Relaxed structures: P21/m HfTe3(001) on Fm-3m NaCl(100)

2 cells of HfTe3(001) on 3 of NaCl(100), with [010] along [011]; the film is strained by −0.1% and −0.2% in the plane and +0.2% along its normal. The learned potential PET-MAD placed the film on the substrate, for up to three pairs of terminations. DFT then relaxed up to 6 Å on each side of the interface, with the rest of the substrate held and the rest of the film rigid, and the same atoms of each slab alone.

The interface (21 Cl, 8 Hf, 21 Na and 24 Te atoms), relaxed in r2SCAN+rVV10:
74
Lattice="3.9255 0 0 0 11.7764 0 0 0 50.4" pbc="T T F"
Cl 1.966 1.96 6.776
Cl 1.966 5.886 6.776
Cl 1.966 9.811 6.776
Na 0.003 -0.001 6.882
Na 0.003 3.925 6.882
Na 0.003 7.85 6.882
Cl 0.003 -0.001 9.621
Na 1.974 1.968 9.589
Cl 0.003 3.925 9.621
Na 1.974 5.893 9.589
Cl 0.003 7.85 9.621
Na 1.974 9.819 9.589
Na 0 0 12.388
Cl 1.963 1.963 12.388
Na 0 3.925 12.388
Cl 1.963 5.888 12.388
Na 0 7.851 12.388
Cl 1.963 9.814 12.388
Cl 0 0 15.163
Na 1.963 1.963 15.163
Cl 0 3.925 15.163
Na 1.963 5.888 15.163
Cl 0 7.851 15.163
Na 1.963 9.814 15.163
Na 0 0 17.939
Cl 1.963 1.963 17.939
Na 0 3.925 17.939
Cl 1.963 5.888 17.939
Na 0 7.851 17.939
Cl 1.963 9.814 17.939
Na 1.961 1.958 20.735
Cl 3.923 3.921 20.717
Na 1.96 5.884 20.735
Cl 3.923 7.845 20.707
Na 1.96 9.809 20.725
Cl 3.923 11.774 20.7
Na 3.924 7.853 23.445
Na 3.923 11.766 23.433
Cl 1.96 1.944 23.537
Na 3.923 3.914 23.462
Cl 1.961 5.889 23.538
Cl 1.961 9.812 23.509
Te 3.924 2.902 26.872
Te 3.922 5.683 26.932
Te 3.924 8.79 26.861
Te 3.922 11.572 26.855
Hf 1.961 4.278 28.604
Hf 1.961 10.178 28.577
Te 1.96 1.34 29.734
Te 1.96 7.237 29.738
Te 3.923 10.174 30.742
Te 3.923 4.281 30.762
Hf 3.923 1.343 31.917
Hf 3.923 7.232 31.917
Te 1.957 2.758 33.589
Te 1.963 5.787 33.555
Te 1.957 8.646 33.589
Te 1.963 11.675 33.555
Te 0.001 1.243 37.019
Te 3.921 4.286 36.957
Te 0.001 7.131 37.019
Te 3.921 10.174 36.957
Hf 1.961 5.685 38.651
Hf 1.961 11.573 38.651
Te 1.96 2.753 39.819
Te 1.96 8.642 39.819
Te 3.925 5.691 40.84
Te 3.925 11.58 40.84
Hf 3.923 2.758 42.001
Hf 3.923 8.646 42.001
Te 1.964 1.337 43.666
Te 1.959 4.174 43.664
Te 1.964 7.225 43.666
Te 1.959 10.062 43.664

The strained slab of P21/m HfTe3(001) alone (8 Hf and 24 Te atoms), relaxed in r2SCAN+rVV10:
32
Lattice="3.9255 0 0 0 11.7764 0 0 0 30.24" pbc="T T F"
Te 0.004 2.897 6.709
Te 0.001 5.675 6.728
Te 0.004 8.785 6.71
Te 0.001 11.563 6.728
Hf 1.965 4.28 8.437
Hf 1.965 10.168 8.437
Te 1.965 1.34 9.582
Te 1.965 7.228 9.582
Te 0.002 4.28 10.597
Te 0.002 10.168 10.598
Hf 0.002 1.34 11.764
Hf 0.002 7.228 11.764
Te 1.962 2.755 13.436
Te 1.968 5.783 13.402
Te 1.962 8.643 13.436
Te 1.968 11.671 13.402
Te 0 4.283 16.804
Te 0 10.171 16.804
Te 0.005 1.239 16.866
Te 0.005 7.127 16.866
Hf 1.965 5.682 18.497
Hf 1.965 11.57 18.497
Te 1.965 2.75 19.665
Te 1.965 8.638 19.665
Te 0.004 5.688 20.687
Te 0.004 11.576 20.687
Hf 0.003 2.754 21.847
Hf 0.003 8.642 21.847
Te 1.969 1.333 23.513
Te 1.964 4.171 23.511
Te 1.969 7.222 23.513
Te 1.964 10.059 23.511
